Relaxed structures from a DFT study of In on Zn's site at the I2 stacking fault on (0001) in ZnO (P63mc)

They can include metastable forms and reference structures, such as a clean host or a free molecule. Learned potentials proposed many of the starting structures, and made any amorphous part.

A guest at one site (InO120Zn119, charge +1), relaxed in r2SCAN:
240
Lattice="9.7068 -5.6042 0 0 11.2085 0 -1.6178 -0.934 26.0828" pbc="T T T"
O 4.852 -2.806 1.956
O 8.087 -2.8 1.956
O -0.002 -0.002 1.958
O 3.235 0.005 1.99
O 6.473 -0.002 1.957
O 1.623 2.799 1.99
O 4.848 2.799 1.99
O 8.091 2.804 1.956
O -0.003 5.604 1.956
O 3.235 5.606 1.958
O 6.474 5.604 1.956
O 1.619 8.403 1.956
Zn 6.471 -3.737 2.567
Zn 1.608 -0.942 2.566
Zn 4.863 -0.942 2.566
Zn 8.089 -0.935 2.573
Zn -0.012 1.862 2.566
Zn 3.235 1.867 2.611
Zn 6.482 1.863 2.566
Zn 1.616 4.682 2.566
Zn 4.855 4.682 2.566
Zn 8.088 4.669 2.573
Zn 0 7.472 2.567
Zn 3.235 7.472 2.573
O 6.471 -3.737 4.551
O 1.604 -0.946 4.556
O 4.868 -0.946 4.557
O 8.088 -0.934 4.559
O -0.017 1.861 4.557
O 3.236 1.868 4.641
O 6.488 1.861 4.557
O 1.615 4.688 4.557
O 4.856 4.688 4.557
O 8.09 4.671 4.559
O 0 7.472 4.551
O 3.236 7.471 4.559
Zn 3.236 -0.049 5.116
Zn 1.576 2.826 5.116
Zn 4.896 2.826 5.117
Zn 4.856 -2.816 5.173
Zn 8.076 -2.798 5.173
Zn -0.004 -0.003 5.181
Zn 6.476 -0.003 5.181
Zn 8.102 2.807 5.173
Zn -0.01 5.613 5.173
Zn 3.236 5.609 5.181
Zn 6.482 5.613 5.173
Zn 1.616 8.392 5.173
O 3.236 -0.091 7.139
O 1.54 2.847 7.139
O 4.932 2.847 7.139
O 4.851 -2.831 7.157
O 8.067 -2.785 7.157
O 0.019 0.01 7.168
O 6.453 0.01 7.168
O 8.112 2.819 7.157
O -0.026 5.615 7.157
O 3.236 5.583 7.168
O 6.498 5.615 7.157
O 1.621 8.378 7.157
Zn 6.472 -3.736 7.805
Zn 1.578 -0.996 7.81
Zn 4.894 -0.997 7.81
Zn 8.077 -0.927 7.802
Zn -0.073 1.864 7.81
In 3.236 1.867 7.765
Zn 6.545 1.864 7.81
Zn 1.584 4.736 7.81
Zn 4.887 4.736 7.81
Zn 8.102 4.677 7.802
Zn 0 7.472 7.805
Zn 3.236 7.458 7.802
O 6.472 -3.736 9.776
O 1.622 -0.933 9.775
O 4.851 -0.933 9.775
O 8.087 -0.932 9.774
O 0.003 1.87 9.775
O 3.236 1.868 9.836
O 6.469 1.87 9.775
O 1.618 4.667 9.775
O 4.854 4.667 9.775
O 8.092 4.672 9.774
O 0 7.472 9.776
O 3.236 7.469 9.774
Zn 4.854 -2.81 10.426
Zn 8.083 -2.798 10.426
Zn -0.001 -0.001 10.427
Zn 6.473 -0.001 10.427
Zn 8.096 2.807 10.427
Zn -0.007 5.607 10.427
Zn 3.236 5.606 10.427
Zn 6.479 5.608 10.427
Zn 1.619 8.398 10.427
Zn 3.236 -0.048 10.47
Zn 1.577 2.826 10.47
Zn 4.895 2.826 10.47
O 4.853 -2.803 12.396
O 8.09 -2.802 12.395
O 0.003 0.001 12.396
O 3.237 -0.002 12.419
O 6.47 0.001 12.396
O 1.617 2.803 12.419
O 4.856 2.803 12.419
O 8.089 2.802 12.396
O 0 5.603 12.396
O 3.236 5.602 12.396
O 6.472 5.603 12.396
O 1.619 8.406 12.396
Zn 8.09 -4.67 13.044
Zn 6.471 -1.869 13.044
Zn 8.09 0.934 13.044
Zn 1.618 6.537 13.044
Zn 4.855 6.537 13.044
Zn 0.002 9.34 13.044
Zn 3.237 -1.879 13.057
Zn 1.614 0.931 13.06
Zn 4.86 0.931 13.06
Zn -0.008 3.741 13.057
Zn 3.237 3.742 13.06
Zn 6.481 3.741 13.058
O 8.09 -4.67 15.015
O 3.236 -1.872 15.024
O 6.471 -1.869 15.015
O 1.618 0.933 15.027
O 4.855 0.933 15.027
O 8.089 0.934 15.016
O -0.002 3.737 15.024
O 3.236 3.736 15.027
O 6.474 3.737 15.024
O 1.618 6.537 15.015
O 4.854 6.537 15.016
O 0.001 9.34 15.015
Zn 6.472 -3.737 15.658
Zn 1.618 -0.937 15.663
Zn 4.854 -0.937 15.664
Zn 8.086 -0.933 15.662
Zn -0.002 1.868 15.663
Zn 3.236 1.867 15.666
Zn 6.474 1.868 15.664
Zn 1.617 4.671 15.664
Zn 4.856 4.671 15.664
Zn 8.093 4.672 15.661
Zn 0.001 7.472 15.658
Zn 3.236 7.467 15.662
O 6.472 -3.737 17.628
O 1.618 -0.936 17.632
O 4.854 -0.936 17.632
O 8.088 -0.935 17.631
O 0 1.867 17.632
O 3.236 1.867 17.634
O 6.472 1.867 17.633
O 1.618 4.67 17.632
O 4.854 4.669 17.633
O 8.09 4.67 17.63
O 0 7.471 17.628
O 3.236 7.47 17.631
Zn 8.089 -4.671 18.266
Zn 3.236 -1.87 18.265
Zn 6.471 -1.87 18.266
Zn 1.617 0.933 18.266
Zn 4.854 0.933 18.266
Zn 8.09 0.933 18.265
Zn 0 3.735 18.265
Zn 3.236 3.735 18.266
Zn 6.473 3.736 18.266
Zn 1.617 6.538 18.266
Zn 4.854 6.538 18.265
Zn 0 9.339 18.266
O 8.09 -4.671 20.239
O 3.235 -1.868 20.239
O 6.471 -1.869 20.24
O 1.618 0.933 20.239
O 4.853 0.933 20.239
O 8.09 0.933 20.239
O 0 3.734 20.239
O 3.235 3.734 20.239
O 6.473 3.736 20.24
O 1.618 6.537 20.24
O 4.854 6.538 20.239
O 0.001 9.34 20.239
Zn 6.472 -3.738 20.866
Zn 1.618 -0.934 20.869
Zn 4.853 -0.935 20.867
Zn 8.09 -0.935 20.865
Zn 0.001 1.867 20.869
Zn 3.235 1.866 20.868
Zn 6.471 1.867 20.865
Zn 1.618 4.668 20.867
Zn 4.853 4.669 20.865
Zn 8.091 4.67 20.868
Zn 0 7.472 20.866
Zn 3.236 7.472 20.865
O 6.473 -3.739 22.843
O 1.618 -0.932 22.846
O 4.852 -0.934 22.845
O 8.091 -0.936 22.843
O 0.002 1.866 22.846
O 3.233 1.866 22.846
O 6.469 1.866 22.843
O 1.618 4.667 22.846
O 4.851 4.668 22.843
O 8.091 4.67 22.846
O 0 7.474 22.843
O 3.236 7.474 22.843
Zn 8.091 -4.67 23.469
Zn 3.233 -1.868 23.468
Zn 6.471 -1.869 23.459
Zn 1.618 0.933 23.475
Zn 4.851 0.934 23.468
Zn 8.089 0.933 23.46
Zn 0 3.733 23.468
Zn 3.235 3.733 23.468
Zn 6.471 3.735 23.459
Zn 1.618 6.537 23.459
Zn 4.853 6.537 23.46
Zn 0.002 9.341 23.468
O 6.47 -1.868 25.44
O 8.089 0.933 25.441
O 6.472 3.736 25.44
O 1.618 6.536 25.44
O 4.853 6.537 25.441
O 8.093 -4.668 25.451
O 3.231 -1.867 25.451
O 1.618 0.933 25.459
O 4.849 0.936 25.451
O -0.001 3.73 25.451
O 3.236 3.73 25.451
O 0.005 9.342 25.451
Zn 6.47 -3.735 26.055
Zn 1.618 -0.932 26.079
Zn 4.854 -0.935 26.056
Zn 8.087 -0.935 26.055
Zn 0.002 1.866 26.079
Zn 3.233 1.866 26.079
Zn 6.472 1.869 26.055
Zn 1.618 4.67 26.056
Zn 4.855 4.67 26.055
Zn 8.088 4.669 26.056
Zn 0.001 7.47 26.055
Zn 3.235 7.47 26.055

A guest at one site (InO120Zn119, charge +1), relaxed in r2SCAN:
240
Lattice="9.7068 -5.6042 0 0 11.2085 0 -1.6178 -0.934 26.0828" pbc="T T T"
Zn 3.235 -0.048 0.04
Zn 6.473 -0.002 -0.001
Zn 9.701 0.003 -0.002
Zn 1.577 2.825 0.04
Zn 4.894 2.825 0.04
Zn 8.095 2.805 -0.002
Zn 3.235 5.606 -0.001
Zn 6.477 5.607 -0.002
Zn 9.705 5.603 -0.001
Zn 1.618 8.399 -0.003
Zn 4.853 8.399 -0.003
O 4.853 -2.801 1.962
O 8.09 -2.803 1.962
O 0 0 1.963
O 3.235 -0.002 1.985
O 6.47 0.001 1.964
O 1.616 2.803 1.985
O 4.854 2.803 1.985
O 8.087 2.802 1.962
O 0 5.603 1.962
O 3.235 5.603 1.964
O 6.47 5.603 1.962
O 1.617 8.408 1.962
Zn 6.471 -3.736 2.608
Zn 1.61 -0.939 2.621
Zn 4.86 -0.938 2.621
Zn 8.089 -0.935 2.609
Zn -0.008 1.864 2.621
Zn 3.235 1.868 2.626
Zn 6.478 1.864 2.621
Zn 1.617 4.679 2.621
Zn 4.853 4.679 2.621
Zn 8.088 4.67 2.609
Zn -0.001 7.472 2.608
Zn 3.235 7.473 2.609
O 6.471 -3.735 4.574
O 1.616 -0.934 4.583
O 4.854 -0.934 4.583
O 8.088 -0.933 4.575
O -0.002 1.868 4.583
O 3.235 1.869 4.588
O 6.472 1.868 4.583
O 1.617 4.672 4.583
O 4.853 4.672 4.583
O 8.089 4.671 4.575
O 0 7.473 4.575
O 3.235 7.473 4.575
Zn 4.853 -2.804 5.22
Zn 8.086 -2.8 5.22
Zn -0.002 0 5.223
Zn 3.235 -0.001 5.223
Zn 6.472 0 5.223
Zn 1.616 2.803 5.223
Zn 4.854 2.804 5.223
Zn 8.091 2.804 5.22
Zn -0.003 5.606 5.22
Zn 3.235 5.607 5.223
Zn 6.473 5.606 5.22
Zn 1.617 8.404 5.22
O 4.853 -2.802 7.188
O 8.088 -2.801 7.188
O -0.001 0.001 7.191
O 3.235 0.001 7.191
O 6.471 0.001 7.191
O 1.617 2.803 7.191
O 4.853 2.803 7.191
O 8.089 2.804 7.188
O -0.001 5.605 7.188
O 3.235 5.605 7.191
O 6.472 5.606 7.188
O 1.617 8.407 7.188
Zn 6.471 -3.735 7.823
Zn 1.617 -0.934 7.825
Zn 4.852 -0.934 7.824
Zn 8.089 -0.933 7.824
Zn -0.001 1.869 7.825
Zn 3.235 1.869 7.825
Zn 6.472 1.87 7.823
Zn 1.617 4.671 7.824
Zn 4.854 4.672 7.823
Zn 8.089 4.671 7.825
Zn 0 7.473 7.823
Zn 3.235 7.474 7.824
O 6.47 -3.734 9.796
O 1.617 -0.933 9.798
O 4.851 -0.932 9.797
O 8.087 -0.933 9.796
O 0 1.869 9.798
O 3.235 1.869 9.798
O 6.472 1.87 9.796
O 1.617 4.669 9.797
O 4.855 4.672 9.796
O 8.09 4.672 9.797
O 0 7.472 9.796
O 3.235 7.472 9.796
Zn 4.852 -2.8 10.425
Zn 8.088 -2.801 10.425
Zn 0.001 0.002 10.429
Zn 3.234 0.002 10.429
Zn 6.47 0.002 10.424
Zn 1.617 2.802 10.429
Zn 4.854 2.803 10.424
Zn 8.091 2.804 10.425
Zn 0 5.604 10.425
Zn 3.236 5.603 10.424
Zn 6.472 5.607 10.425
Zn 1.617 8.407 10.425
O 4.849 -2.8 12.407
O 8.088 -2.801 12.407
O 0.001 0.002 12.412
O 3.233 0.002 12.412
O 6.468 0.003 12.406
O 1.617 2.801 12.412
O 4.854 2.803 12.407
O 8.092 2.804 12.407
O -0.001 5.601 12.407
O 3.236 5.601 12.406
O 6.473 5.607 12.407
O 1.617 8.406 12.407
Zn 8.09 -4.668 13.034
Zn 3.232 -1.867 13.034
Zn 6.469 -1.866 13.025
Zn 1.617 0.935 13.043
Zn 4.851 0.937 13.034
Zn 8.088 0.935 13.026
Zn -0.001 3.734 13.034
Zn 3.236 3.734 13.034
Zn 6.472 3.738 13.025
Zn 1.617 6.537 13.025
Zn 4.853 6.539 13.026
Zn 0.002 9.342 13.034
O 8.092 -4.666 15.022
O 3.23 -1.866 15.022
O 6.469 -1.866 15.011
O 1.617 0.935 15.032
O 4.848 0.938 15.022
O 8.088 0.935 15.012
O -0.002 3.732 15.022
O 3.235 3.731 15.022
O 6.472 3.738 15.011
O 1.617 6.537 15.011
O 4.852 6.539 15.012
O 0.004 9.343 15.022
Zn 6.469 -3.734 15.627
Zn 4.853 -0.933 15.628
Zn 8.086 -0.933 15.627
Zn 6.472 1.87 15.627
Zn 1.617 4.671 15.628
Zn 4.855 4.671 15.627
Zn 8.088 4.671 15.628
Zn 0 7.471 15.627
Zn 3.234 7.471 15.627
Zn 1.617 -0.931 15.651
Zn 0.001 1.868 15.651
Zn 3.233 1.868 15.651
O 6.468 -3.734 17.611
O 1.617 -0.928 17.645
O 4.855 -0.935 17.612
O 8.085 -0.933 17.611
O 0.004 1.866 17.644
O 3.23 1.865 17.645
O 6.472 1.871 17.611
O 1.617 4.673 17.612
O 4.856 4.671 17.611
O 8.086 4.669 17.612
O 0 7.469 17.611
O 3.234 7.47 17.611
Zn 8.077 -4.675 18.221
Zn 3.245 -1.876 18.221
Zn 6.471 -1.868 18.228
Zn 4.864 0.929 18.221
Zn 8.088 0.934 18.223
Zn -0.002 3.749 18.221
Zn 3.236 3.749 18.221
Zn 6.47 3.736 18.228
Zn 1.617 6.539 18.228
Zn 4.853 6.538 18.222
Zn -0.011 9.333 18.221
Zn 1.617 0.934 18.264
O 8.072 -4.677 20.211
O 3.25 -1.88 20.211
O 6.47 -1.868 20.213
O 4.87 0.927 20.211
O 8.089 0.934 20.206
O 6.472 3.736 20.213
O -0.003 3.754 20.211
O 3.238 3.754 20.211
O 1.618 6.537 20.213
O 4.853 6.538 20.206
O -0.014 9.328 20.211
O 1.617 0.934 20.294
Zn 6.458 -3.732 20.829
Zn 1.618 -0.983 20.77
Zn 4.858 -0.937 20.836
Zn 8.078 -0.926 20.829
Zn -0.042 1.892 20.771
Zn 3.277 1.892 20.77
Zn 6.484 1.873 20.829
Zn 1.618 4.675 20.836
Zn 4.864 4.678 20.829
Zn 8.084 4.667 20.836
Zn -0.002 7.458 20.829
Zn 3.238 7.458 20.829
O 6.448 -3.72 22.812
O 1.618 -1.025 22.793
O 4.836 -0.925 22.823
O 8.063 -0.924 22.812
O -0.078 1.912 22.793
O 3.314 1.912 22.793
O 6.494 1.884 22.812
O 1.618 4.648 22.823
O 4.879 4.68 22.812
O 8.107 4.679 22.823
O 0.003 7.443 22.812
O 3.232 7.443 22.812
In 1.618 0.933 23.419
Zn 8.015 -4.675 23.464
Zn 3.276 -1.931 23.464
Zn 6.459 -1.862 23.458
Zn 4.927 0.929 23.464
Zn 8.089 0.933 23.46
Zn 6.483 3.742 23.458
Zn -0.033 3.801 23.464
Zn 3.269 3.801 23.465
Zn 1.618 6.523 23.458
Zn 4.853 6.537 23.46
Zn -0.04 9.277 23.464
O 8.092 -4.669 25.43
O 3.233 -1.866 25.43
O 6.469 -1.867 25.43
O 4.85 0.935 25.43
O 8.089 0.934 25.431
O 0 3.732 25.43
O 3.235 3.732 25.43
O 6.473 3.737 25.43
O 1.618 6.536 25.43
O 4.853 6.538 25.431
O 0.003 9.342 25.43
O 1.617 0.933 25.49
Zn 6.465 -3.733 26.08

A guest at one site (InO120Zn119, charge +1), relaxed in r2SCAN:
240
Lattice="9.7068 -5.6042 0 0 11.2085 0 -1.6178 -0.934 26.0828" pbc="T T T"
O 4.855 -2.803 1.954
O 8.092 -2.804 1.953
O 0 0 2.013
O 3.233 -0.001 1.953
O 6.471 0 1.955
O 1.615 2.8 1.953
O 4.852 2.801 1.954
O 8.09 2.805 1.953
O 0 5.606 1.954
O 3.236 5.604 1.955
O 6.474 5.603 1.953
O 1.617 8.41 1.953
Zn 6.469 -3.735 2.606
Zn 1.659 -0.958 2.646
Zn 4.86 -0.938 2.604
Zn 8.089 -0.927 2.604
Zn 0 1.915 2.646
Zn 3.238 1.869 2.606
Zn 6.465 1.864 2.604
Zn 8.048 4.646 2.646
Zn 1.618 4.677 2.604
Zn 4.847 4.667 2.604
Zn 0 7.47 2.606
Zn 3.242 7.469 2.604
O 6.472 -3.736 4.57
O 1.619 -0.934 4.591
O 4.853 -0.933 4.569
O 8.09 -0.935 4.569
O 0 1.87 4.591
O 3.235 1.868 4.57
O 6.473 1.869 4.569
O 1.618 4.669 4.569
O 4.855 4.671 4.569
O 8.088 4.67 4.591
O 0 7.474 4.57
O 3.235 7.474 4.569
Zn 4.853 -2.801 5.216
Zn 8.082 -2.797 5.227
Zn 0 0 5.233
Zn 3.243 0.005 5.227
Zn 6.472 0 5.215
Zn 1.625 2.807 5.227
Zn 4.855 2.803 5.216
Zn 8.089 2.794 5.227
Zn 0 5.604 5.216
Zn 3.236 5.605 5.215
Zn 6.464 5.609 5.227
Zn 1.618 8.398 5.227
O 4.854 -2.802 7.182
O 8.088 -2.801 7.19
O 0 0.001 7.194
O 3.237 0.001 7.19
O 6.471 0.001 7.181
O 1.619 2.804 7.19
O 4.854 2.803 7.182
O 8.089 2.801 7.19
O 0 5.605 7.182
O 3.236 5.605 7.181
O 6.47 5.605 7.19
O 1.618 8.406 7.19
Zn 6.47 -3.735 7.83
Zn 1.62 -0.934 7.83
Zn 4.856 -0.935 7.826
Zn 8.089 -0.931 7.826
Zn 0 1.871 7.83
Zn 3.238 1.87 7.829
Zn 6.469 1.867 7.826
Zn 1.618 4.673 7.826
Zn 4.851 4.67 7.826
Zn 8.088 4.67 7.83
Zn 0 7.471 7.83
Zn 3.238 7.472 7.826
O 6.471 -3.735 9.797
O 1.619 -0.933 9.798
O 4.854 -0.934 9.795
O 8.089 -0.933 9.795
O 0.001 1.869 9.798
O 3.237 1.87 9.797
O 6.471 1.868 9.795
O 1.618 4.672 9.795
O 4.853 4.671 9.795
O 8.089 4.671 9.798
O 0 7.472 9.797
O 3.236 7.473 9.795
Zn 4.853 -2.801 10.433
Zn 8.089 -2.801 10.432
Zn 0 0.001 10.433
Zn 3.237 0.001 10.432
Zn 6.472 0.001 10.432
Zn 1.619 2.804 10.432
Zn 4.855 2.804 10.433
Zn 8.089 2.802 10.433
Zn 0 5.604 10.433
Zn 3.236 5.606 10.432
Zn 6.471 5.605 10.433
Zn 1.618 8.407 10.432
O 4.852 -2.802 12.41
O 8.089 -2.803 12.41
O 0 0.001 12.41
O 3.236 0.002 12.41
O 6.472 0 12.409
O 1.619 2.803 12.41
O 4.855 2.804 12.41
O 8.089 2.802 12.41
O -0.001 5.604 12.41
O 3.235 5.606 12.409
O 6.471 5.605 12.41
O 1.616 8.407 12.41
Zn 8.089 -4.671 13.042
Zn 3.234 -1.866 13.038
Zn 6.471 -1.869 13.038
Zn 1.618 0.935 13.04
Zn 4.855 0.935 13.038
Zn 8.089 0.935 13.041
Zn 0 3.735 13.038
Zn 3.237 3.738 13.038
Zn 6.473 3.738 13.042
Zn 1.617 6.539 13.038
Zn 4.854 6.539 13.041
Zn -0.001 9.341 13.042
O 8.089 -4.673 15.024
O 3.233 -1.866 15.021
O 6.471 -1.87 15.021
O 1.616 0.933 15.023
O 4.856 0.935 15.021
O 8.089 0.936 15.023
O 0 3.734 15.021
O 3.238 3.738 15.021
O 6.474 3.738 15.024
O 1.616 6.54 15.021
O 4.855 6.538 15.023
O -0.002 9.342 15.024
Zn 6.473 -3.737 15.647
Zn 1.615 -0.935 15.647
Zn 4.853 -0.934 15.639
Zn 8.089 -0.934 15.638
Zn -0.002 1.867 15.647
Zn 3.236 1.868 15.638
Zn 6.472 1.871 15.647
Zn 1.618 4.67 15.638
Zn 4.856 4.669 15.647
Zn 0 7.475 15.647
Zn 3.235 7.473 15.638
Zn 8.089 4.67 15.654
O 6.476 -3.739 17.629
O 1.613 -0.937 17.629
O 4.853 -0.934 17.619
O 8.089 -0.933 17.618
O -0.005 1.866 17.629
O 3.234 1.867 17.618
O 6.471 1.873 17.629
O 1.618 4.67 17.619
O 4.858 4.667 17.629
O 8.089 4.67 17.638
O 0 7.477 17.629
O 3.237 7.471 17.619
Zn 3.237 -1.87 18.233
Zn 6.472 -1.866 18.233
Zn 1.618 0.934 18.234
Zn 4.851 0.934 18.233
Zn 8.089 0.933 18.234
Zn -0.001 3.738 18.233
Zn 3.234 3.734 18.233
Zn 1.62 6.538 18.233
Zn 4.853 6.538 18.234
Zn 8.089 -4.672 18.257
Zn 6.473 3.737 18.257
Zn -0.002 9.341 18.257
O 3.238 -1.871 20.217
O 6.472 -1.866 20.217
O 1.62 0.935 20.218
O 4.85 0.933 20.217
O 8.089 0.931 20.218
O -0.001 3.739 20.217
O 3.234 3.733 20.217
O 1.621 6.537 20.217
O 4.851 6.539 20.218
O 8.089 -4.676 20.25
O 6.476 3.739 20.25
O -0.005 9.343 20.25
Zn 6.461 -3.729 20.827
Zn 1.629 -0.93 20.827
Zn 4.854 -0.934 20.829
Zn 8.089 -0.935 20.834
Zn 0.01 1.875 20.827
Zn 3.236 1.868 20.834
Zn 6.47 1.855 20.827
Zn 1.618 4.67 20.829
Zn 4.842 4.675 20.827
Zn 0.002 7.459 20.827
Zn 3.235 7.472 20.834
Zn 8.089 4.67 20.87
O 6.457 -3.725 22.818
O 1.635 -0.928 22.817
O 4.853 -0.935 22.813
O 8.089 -0.933 22.82
O 6.468 1.849 22.817
O 0.014 1.879 22.817
O 3.235 1.867 22.82
O 1.618 4.67 22.813
O 4.836 4.676 22.818
O 0.003 7.454 22.817
O 3.237 7.471 22.82
O 8.089 4.67 22.901
Zn 8.089 -4.622 23.377
Zn 3.248 -1.873 23.435
Zn 6.469 -1.855 23.435
Zn 1.622 0.936 23.442
Zn 4.843 0.925 23.435
Zn 8.089 0.928 23.442
Zn 0.002 3.749 23.435
Zn 3.223 3.731 23.435
Zn 6.429 3.711 23.377
Zn 1.628 6.529 23.435
Zn 4.849 6.54 23.442
Zn 0.042 9.316 23.377
O 8.089 -4.58 25.4
O 3.259 -1.885 25.418
O 6.475 -1.84 25.418
O 1.6 0.923 25.429
O 4.828 0.922 25.418
O 8.089 0.954 25.429
O 3.213 3.719 25.418
O 6.393 3.69 25.4
O -0.003 3.764 25.418
O 1.644 6.527 25.418
O 4.871 6.528 25.429
O 0.079 9.295 25.4
In 8.089 4.67 26.025
Zn 6.431 -3.675 26.071
Zn 1.692 -0.93 26.071
Zn 4.854 -0.934 26.066
Zn 8.089 -0.921 26.064
Zn 6.438 1.802 26.071
Zn 0.04 1.929 26.071
Zn 3.224 1.861 26.064
Zn 1.618 4.67 26.066
Zn 4.78 4.674 26.071
Zn 0.034 7.406 26.071
Zn 3.248 7.465 26.064
